Relaxed surfaces of In3GeO6 (Cmc21)

Miller indices refer to the conventional cell with roughly a = 8.8 Å, b = 10.8 Å, c = 5.7 Å. A slab's termination, or an adsorbate's site, needn't be the most stable one. Unless it was free, the lattice is the bulk crystal's, which may come from another functional.

A (111) slab (6 Ge, 18 In and 36 O atoms), relaxed in r2SCAN with the first 23 atoms held:
60
Lattice="6.8725 0 0 1.3927 8.7524 0 0 0 26.9955" pbc="T T F"
Ge 4.149 8.562 11.023
O 1.408 0.937 11.22
O 5.055 5.009 11.473
Ge 5.508 3.321 11.742
In 2.035 2.949 12.097
O 2.21 5.147 12.241
O 4.146 2.356 12.317
O 4.602 7.989 12.634
O 6.857 3.308 12.887
O 7.448 8.719 12.909
In 7.544 6.511 12.987
In 3.963 5.945 13.245
In 4.302 0.808 13.877
O 2.294 1.989 14.235
O 2.363 7.031 14.312
In 0.721 0.451 14.387
O 4.119 4.128 14.482
O 5.972 6.081 14.472
In 6.23 3.804 15.025
O 5.902 1.659 15.14
Ge 2.757 3.387 15.326
O 1.408 4.515 15.523
O 5.055 8.587 15.776
Ge 5.73 0.047 7.179
O 2.221 1.779 7.819
O 5.549 1.873 7.767
O 5.589 7.723 7.898
In 3.654 8.489 8.121
In 0.519 2.783 8.617
O 1.537 8.525 8.583
O 7.331 4.881 8.691
O 3.996 4.798 8.786
In 3.903 2.666 8.852
In 5.666 5.986 9.341
In 2.179 5.453 9.902
O 3.671 7.206 9.981
O 4.045 0.596 10.132
O 2.18 3.293 10.069
O 6.019 2.451 10.301
In 6.192 0.191 10.61
O 7.335 6.81 10.777
Ge 5.531 6.943 15.984
In 2.097 6.614 16.515
O 0.88 0.037 16.55
O 4.165 6.025 16.576
O 3.252 2.822 16.908
O 5.966 3.563 17.119
O 6.892 6.762 17.058
In 6.188 1.335 17.374
In 2.558 0.836 17.798
In 4.278 4.488 18.076
O 4.568 0.689 18.42
O 2.321 5.351 18.389
O 0.973 2.084 18.522
In 7.492 4.136 18.499
O 3.983 7.748 19.018
In 6.131 7.397 19.1
O 5.863 5.251 19.305
O 8.103 7.799 19.477
Ge 2.65 6.885 20.037

A (120) slab (10 Ge, 30 In and 60 O atoms), relaxed in r2SCAN:
100
Lattice="5.5959 0 0 0 20.3686 0 0 0 25.4491" pbc="T T F"
Ge 2.733 18.702 7.24
O 3.215 0.054 7.368
In 0.126 13.489 7.518
O 4.376 15.109 7.684
O 1.414 15.206 7.674
In 5.265 5.796 8.031
O 0.774 10.411 7.962
In 5.573 16.744 8.129
O 1.003 18.599 8.186
In 2.954 1.784 8.353
O 1.617 3.42 8.59
O 3.727 9.143 8.595
O 4.151 3.626 8.667
In 2.608 11.004 8.763
O 4.134 12.552 8.841
O 3.747 17.916 8.767
In 2.872 14.399 8.887
Ge 5.438 9.38 9.017
O 1.409 12.821 9.22
O 3.291 6.095 9.427
O 0.659 7.883 9.356
Ge 2.678 4.455 9.645
In 0.028 19.772 9.63
O 1.478 1.032 9.798
O 4.371 1.107 9.895
In 0.042 2.883 10.043
In 2.603 7.935 10.237
O 0.757 16.608 10.16
O 0.857 4.918 10.405
O 5.196 10.269 10.592
In 5.43 12.377 10.627
In 2.701 17.585 10.604
O 2.368 10.161 10.707
O 3.727 15.41 10.731
O 3.358 3.676 11.113
O 4.226 19.07 11.193
In 2.845 0.4 11.256
Ge 5.417 15.735 11.343
O 1.407 19.144 11.342
O 0.631 14.205 11.582
O 3.479 12.662 11.749
O 4.115 7.627 11.84
In 5.571 5.998 11.916
O 0.734 2.649 12.137
O 1.358 7.678 12.078
Ge 2.596 11.16 12.111
In 5.386 9.229 12.431
O 0.897 11.591 12.521
In 2.684 14.521 12.579
O 2.386 16.688 12.632
O 5.184 16.653 12.817
O 3.695 1.382 12.928
In 5.482 18.821 12.87
In 2.588 3.744 13.018
Ge 5.394 1.813 13.338
O 3.531 10.324 13.312
O 4.156 5.295 13.371
In 2.773 6.975 13.533
O 1.317 5.346 13.61
O 0.681 0.311 13.7
O 3.429 19.137 13.867
O 4.205 14.198 14.107
Ge 2.619 17.607 14.106
In 0.048 12.573 14.193
O 0.56 9.297 14.336
O 1.428 14.272 14.256
O 5.166 2.812 14.742
O 0.93 17.931 14.718
In 2.632 0.596 14.822
In 5.499 15.757 14.845
O 2.398 2.704 14.857
O 3.655 8.055 15.044
In 5.401 5.038 15.212
O 3.555 16.733 15.289
In 2.84 10.09 15.406
O 1.573 11.866 15.554
O 4.276 11.941 15.651
Ge 5.476 8.518 15.804
In 2.826 13.569 15.82
O 0.493 6.878 16.022
O 3.457 5.09 16.093
O 4.207 0.152 16.229
Ge 2.64 3.593 16.432
O 1.336 0.421 16.608
In 0.074 18.943 16.562
In 5.406 1.969 16.686
O 0.949 15.426 16.682
O 1.353 9.347 16.782
O 0.929 3.83 16.854
O 4.415 9.553 16.859
In 0.156 11.189 17.096
O 3.801 14.743 17.263
In 2.775 16.598 17.32
In 2.467 7.177 17.418
O 3.572 2.562 17.488
O 4.212 18.136 17.775
O 1.578 18.232 17.766
In 2.924 19.852 17.931
O 0.417 12.919 18.081
Ge 5.531 14.639 18.209

A (311) slab (10 Ge, 30 In and 60 O atoms), relaxed in r2SCAN with the first 38 atoms held:
100
Lattice="8.8625 0 0 2.876 11.6896 0 0 0 27.3899" pbc="T T F"
O 7.641 10.95 11.341
O 8.426 2.574 11.379
O 3.496 6.465 11.414
In 6.969 8.852 11.429
O 5.198 2.046 11.484
O 5.851 4.657 11.478
In 1.682 3.233 11.564
Ge 4.031 0.815 11.974
In 10.273 6.906 12.231
O 8.075 7.129 12.2
In 9.849 10.942 12.166
O 3.156 11.018 12.254
Ge 4.398 5.299 12.391
O 3.452 3.846 12.725
In 6.702 2.926 12.833
In 4.084 9.204 13.114
O 7.258 0.951 13.55
O 6.19 8.752 13.495
O 3.831 0.755 13.731
O 1.232 2.808 13.839
O 7.763 4.647 13.765
In 0.56 0.71 13.927
O 4.893 6.122 13.877
O 8.825 10.013 13.912
O 1.664 5.594 13.982
O 2.317 8.205 13.976
In 7.011 6.781 14.062
Ge 9.36 4.363 14.472
In 3.44 2.801 14.665
In 6.74 10.454 14.729
O 4.542 10.677 14.698
O 5.61 2.876 14.753
Ge 9.727 8.847 14.89
O 8.781 7.394 15.223
In 3.168 6.474 15.331
In 6.537 1.063 15.612
O 8.643 0.61 15.994
O 3.724 4.499 16.048
In 8.367 4.064 6.977
O 1.588 3.613 7.564
In 7.638 7.686 7.718
O 4.681 1.832 8.38
In 2.507 1.911 8.395
O 8.726 5.802 8.541
O 4.231 5.46 8.838
In 2.021 5.23 8.902
O 8.836 9.546 8.88
O 5.853 11.533 8.947
O 2.255 7.429 9.134
O 2.962 9.976 9.073
In 7.972 11.572 9.104
O 0.561 1.266 9.191
O 7.133 3.324 9.188
Ge 10.443 9.047 9.495
In 4.998 3.566 9.557
In 4.395 7.391 9.679
Ge 7.911 1.859 9.848
O 2.875 3.407 9.915
O 6.566 7.366 9.852
O 6.961 0.384 10.156
In 4.212 11.143 10.229
In 7.743 5.592 10.417
O 9.78 5.181 11.043
O 4.859 9.148 11.069
O 10.127 8.94 11.289
O 2.352 1.073 11.516
O 9.051 4.261 16.184
O 4.85 0.063 16.317
O 6.538 6.328 16.261
O 4.247 8.126 16.328
O 10.286 9.728 16.28
O 2.49 1.873 16.379
In 5.886 4.236 16.42
O 7.141 9.085 16.39
In 3.533 10.596 16.91
Ge 5.888 7.977 16.954
O 6.959 2.506 17.098
O 2.024 6.294 17.125
In 8.73 6.278 17.239
Ge 3.411 0.687 17.352
In 9.144 2.273 17.422
O 5.518 10.85 17.477
In 8.705 9.885 17.783
In 2.953 4.485 18.13
O 5.061 4.086 18.419
O 0.416 0.523 18.52
O 9.195 7.984 18.456
In 2.454 7.724 18.65
O 4.027 1.519 18.729
O 1.141 3.69 18.726
O 5.947 7.829 18.663
O 2.822 9.702 18.711
O 7.666 5.313 18.833
O 9.444 11.516 18.816
In 6.014 1.961 18.961
In 5.677 5.9 19.293
O 3.564 6.142 19.434
Ge 11.201 11.277 19.752
O 7.599 2.721 19.943
Ge 8.653 4.177 20.092

A (110) slab (4 Ge, 12 In and 24 O atoms), relaxed in r2SCAN:
40
Lattice="5.5959 0 0 0 6.8725 0 0 0 26.6248" pbc="T T F"
In 2.719 5.994 6.834
O 4.023 4.267 7.619
O 0.889 1.737 7.667
In 2.496 2.973 8.078
O 1.476 4.813 8.229
O 3.704 0.969 8.638
Ge 5.399 1.427 8.971
In 5.278 4.9 9.143
O 0.507 0.069 9.903
O 5.194 2.852 10.046
O 2.371 2.729 10.237
In 2.63 0.606 10.544
O 3.532 5.493 10.503
Ge 2.606 4.162 11.184
O 0.935 4.614 11.643
In 5.479 2.594 12.114
O 4.169 0.874 12.203
O 1.411 0.95 12.344
O 3.548 3.733 12.614
In 0.004 6.21 12.661
In 2.802 0.662 13.963
O 0.75 3.139 14.011
O 4.209 5.922 14.281
O 1.371 5.999 14.422
In 2.681 4.279 14.511
O 3.733 2.258 14.982
Ge 5.404 2.71 15.441
O 0.734 1.379 16.122
In 5.428 6.266 16.081
O 5.169 4.143 16.388
O 2.396 4.02 16.579
O 3.305 6.804 16.721
In 2.48 1.973 17.481
Ge 2.601 5.445 17.653
O 0.906 5.903 17.987
O 4.274 2.06 18.396
In 5.294 3.9 18.547
O 1.225 2.605 19.006
O 3.687 5.135 18.957
In 5.517 0.878 19.791

A (010) slab (4 Ge, 12 In and 24 O atoms), relaxed in r2SCAN:
40
Lattice="5.5959 0 0 0 8.6786 0 0 0 24.4124" pbc="T T F"
O 3.729 0 7.446
O 0.761 1.427 7.46
O 0.761 7.251 7.46
Ge 5.459 0 7.878
In 0.055 4.339 8.136
In 2.577 1.647 8.449
In 2.577 7.032 8.449
O 4.092 2.877 9.337
O 4.092 5.802 9.337
O 5.198 0 9.71
O 1.353 2.914 9.739
O 1.353 5.764 9.739
O 2.328 0 9.783
In 2.798 4.339 10.321
In 5.407 1.846 10.731
In 5.407 6.833 10.731
Ge 2.586 0 11.494
O 3.465 1.452 11.944
O 3.465 7.227 11.944
O 0.911 0 12.138
O 3.709 4.339 12.274
O 0.668 2.887 12.468
O 0.668 5.791 12.468
Ge 5.383 4.339 12.919
In 2.609 2.494 13.682
In 2.609 6.185 13.682
In 0 0 14.092
O 5.126 4.339 14.629
O 4.151 1.425 14.674
O 2.4 4.339 14.702
O 4.151 7.254 14.674
O 1.294 1.463 15.075
O 1.294 7.216 15.075
In 5.375 2.692 15.964
In 5.375 5.986 15.964
In 2.853 0 16.276
Ge 2.661 4.339 16.534
O 3.559 2.912 16.952
O 0.931 4.339 16.966
O 3.559 5.767 16.952

A (221) slab (8 Ge, 24 In and 48 O atoms), relaxed in r2SCAN with the first 34 atoms held:
80
Lattice="6.8725 0 0 1.3927 13.0593 0 0 0 25.4112" pbc="T T F"
O 4.602 11.637 10.574
O 7.448 12.417 10.593
O 4.119 3.805 10.707
O 2.21 8.824 11.139
In 4.302 0.471 11.23
O 2.294 1.704 11.178
In 6.23 3.678 11.326
Ge 5.508 6.936 11.27
In 7.544 10.358 11.394
O 1.408 4.513 11.562
Ge 2.757 3.383 11.748
In 2.035 6.701 11.727
In 0.721 0.302 11.829
In 3.963 9.908 11.824
O 5.902 1.691 12.142
O 4.146 6.214 12.13
O 6.857 7.301 12.355
O 2.363 11.286 12.474
O 5.972 10.441 12.937
O 3.663 0.177 13.343
O 3.21 3.373 13.458
O 6.056 4.153 13.477
O 4.119 8.601 13.591
O 0.817 0.56 14.022
In 4.302 5.267 14.113
O 2.294 6.5 14.062
In 6.23 8.473 14.21
Ge 5.508 11.731 14.153
In 6.151 2.094 14.277
O 1.408 9.309 14.446
Ge 2.757 8.179 14.632
In 2.035 11.497 14.611
In 2.57 1.644 14.708
In 0.721 5.097 14.712
O 6.424 1.059 7.546
O 5.686 11.831 7.813
O 7.31 7.418 7.933
O 5.444 3.988 7.993
O 4.099 7.193 8.222
O 2.1 3.928 8.252
In 7.637 12.15 8.447
Ge 5.574 2.263 8.473
In 7.403 5.366 8.506
In 5.666 8.627 8.457
O 3.838 9.88 8.469
O 2.952 12.731 8.625
In 1.914 1.869 8.786
In 2.251 8.337 8.831
Ge 4.295 11.567 8.791
In 3.823 5.16 8.857
O 7.528 9.987 9.127
O 4.114 1.487 9.184
O 6.874 2.472 9.722
O 2.134 6.309 9.705
O 5.997 5.642 10.167
O 5.222 8.552 10.632
O 4.116 11.028 14.9
O 5.932 6.487 14.985
O 0.966 3.016 15.244
O 6.884 12.091 15.166
O 4.555 2.072 15.717
O 3.678 4.78 16.017
O 5.971 9.054 16.196
O 3.206 8.28 16.307
O 2.724 0.299 16.46
O 2.272 11.124 16.849
O 0.86 5.362 16.872
In 4.289 10.166 16.854
In 4.875 0.14 16.993
Ge 4.111 3.415 17.016
O 6.887 0.949 17.191
In 6.028 6.788 17.326
In 0.676 3.224 17.368
In 7.492 9.863 17.443
In 2.634 6.627 17.816
O 5.905 11.275 17.818
Ge 2.845 12.982 17.813
O 2.682 2.877 17.865
O 5.571 3.524 17.936
O 0.878 7.937 18.098

A (130) slab (8 Ge, 24 In and 48 O atoms), relaxed in r2SCAN with the first 36 atoms held:
80
Lattice="5.5959 0 0 0 14.0666 0 0 0 28.4324" pbc="T T F"
O 0.672 4.445 11.5
In 5.595 7.679 11.711
O 4.148 9.304 11.945
O 3.664 3.117 12.021
O 1.351 9.379 12.128
In 2.633 5.206 12.386
O 3.47 0.192 12.564
O 0.672 1.805 12.58
Ge 5.396 3.344 12.574
Ge 2.598 12.72 12.57
In 5.431 10.857 12.759
O 4.148 6.685 13.017
O 0.866 12.946 13.123
O 1.351 6.76 13.2
In 2.797 8.384 13.433
O 3.47 11.618 13.645
In 2.633 1.884 13.746
O 2.423 4.022 14.232
O 5.221 4.009 14.2
In 5.431 6.148 14.686
O 0.672 10.48 14.788
In 5.595 13.714 14.999
O 4.148 1.272 15.233
O 3.664 9.152 15.309
O 1.351 1.347 15.416
In 2.633 11.241 15.674
Ge 2.598 4.688 15.858
O 3.47 6.227 15.852
O 0.672 7.84 15.868
Ge 5.396 9.379 15.862
In 5.431 2.825 16.047
O 4.148 12.72 16.305
O 0.866 4.914 16.411
O 1.351 12.795 16.488
In 2.797 0.352 16.721
O 3.47 3.587 16.933
In 2.623 3.979 7.093
O 2.522 5.982 7.786
In 0.023 1.582 8.094
O 0.725 12.626 8.46
O 4.186 3.303 8.73
O 1.322 3.42 8.887
O 3.702 11.317 8.867
In 2.572 13.154 9.237
Ge 5.414 11.428 9.343
Ge 2.5 6.639 9.355
O 0.646 9.931 9.525
O 4.059 0.608 9.645
In 5.403 4.78 9.557
O 3.292 8.115 9.706
O 1.357 0.786 10.018
In 2.778 2.365 10.009
O 0.776 6.645 9.999
In 2.6 9.942 10.289
O 3.431 5.503 10.454
O 2.305 12.01 11.038
O 5.114 12.107 11.038
In 5.4 0.125 11.272
In 2.602 7.907 17.16
O 2.317 9.991 17.394
O 5.103 10.088 17.395
O 0.633 2.529 17.979
In 5.398 12.156 18.144
O 3.574 1.387 18.434
In 5.576 5.666 18.423
O 4.155 7.246 18.415
O 0.494 13.984 18.726
O 1.262 7.424 18.787
In 2.605 3.252 18.875
O 3.443 12.168 18.907
Ge 5.298 1.393 19.077
Ge 2.616 10.67 19.09
In 5.369 8.944 19.195
O 4.12 4.612 19.546
O 0.904 10.781 19.565
O 1.388 4.729 19.702
O 3.523 9.472 19.973
In 2.821 6.449 20.338
O 5.32 2.05 20.646
In 5.421 4.053 21.339

A (311) slab (10 Ge, 30 In and 60 O atoms), relaxed in r2SCAN with the first 33 atoms held:
100
Lattice="8.8625 0 0 2.876 11.6896 0 0 0 26.7234" pbc="T T F"
Ge 10.44 8.956 11.308
O 2.746 3.581 11.534
In 4.52 7.394 11.5
In 4.944 3.358 11.564
O 6.69 7.47 11.588
Ge 7.931 1.751 11.725
O 6.985 0.298 12.059
In 4.248 11.067 12.166
In 7.617 5.656 12.448
O 9.723 5.204 12.829
O 4.804 9.093 12.883
O 2.434 1.099 13.099
O 10.24 8.897 13.064
O 8.426 2.574 13.211
O 3.496 6.465 13.246
O 7.641 10.95 13.172
O 5.198 2.046 13.316
O 5.851 4.657 13.31
In 6.969 8.852 13.261
In 1.682 3.233 13.396
Ge 4.031 0.815 13.806
O 8.075 7.129 14.032
In 9.849 10.942 13.998
In 10.273 6.906 14.062
O 3.156 11.018 14.086
Ge 4.398 5.299 14.223
O 3.452 3.846 14.557
In 6.702 2.926 14.665
In 4.084 9.204 14.946
O 6.19 8.752 15.327
O 7.258 0.951 15.382
O 3.831 0.755 15.562
O 7.763 4.647 15.597
In 2.446 3.993 7.088
In 8.684 10.116 7.219
O 10.804 9.612 7.985
O 3.526 2.314 8.064
O 3.601 5.849 8.237
O 7.708 1.75 8.359
O 6.475 6.553 8.363
In 5.499 1.791 8.525
O 5.94 3.914 8.461
In 2.666 7.773 8.553
O 6.987 9.414 8.683
O 4.548 11.397 8.78
Ge 5.224 5.5 8.863
O 9.729 6.794 8.93
In 11.239 11.455 8.942
O 8.976 11.49 9.024
O 1.227 3.687 9.138
In 7.976 3.711 9.084
Ge 5.451 9.963 9.323
In 7.82 7.515 9.572
O 4.487 8.488 9.583
In 2.38 1.951 9.807
O 4.43 1.553 10.506
O 8.207 5.361 10.487
In 1.518 5.318 10.556
O 4.91 5.376 10.641
O 8.795 9.162 10.776
O 0.566 1.181 10.931
O 6.953 2.92 10.888
O 2.405 7.401 10.939
O 2.689 10.235 10.854
O 5.967 10.633 10.927
In 8.056 11.247 10.89
O 1.209 2.772 15.524
O 2.347 8.256 15.636
O 8.821 9.973 15.591
In 0.56 0.74 15.75
O 1.765 5.546 15.739
O 4.935 6.152 15.679
Ge 9.406 4.359 16.168
In 6.913 7.026 16.23
O 4.546 10.722 16.337
O 5.616 2.789 16.459
In 3.481 2.785 16.599
Ge 9.786 8.889 16.614
O 8.958 7.358 16.735
In 6.729 10.477 16.678
In 6.573 0.975 17.512
In 3.298 6.429 17.473
O 8.689 0.621 17.771
O 7.007 8.749 17.828
O 9.39 4.201 17.907
O 3.98 4.49 17.852
O 10.337 9.845 17.932
O 4.306 8.253 17.993
O 4.79 0.095 18.061
O 2.46 1.669 18.058
In 6.037 4.151 18.053
O 6.957 5.982 18.156
In 3.478 10.275 18.163
In 8.963 6.235 18.589
O 7.046 2.558 18.85
O 1.931 6.806 18.964
O 5.335 10.585 19.04
In 9.278 2.32 19.1
Ge 5.813 8.598 19.189
Ge 3.437 0.608 19.323
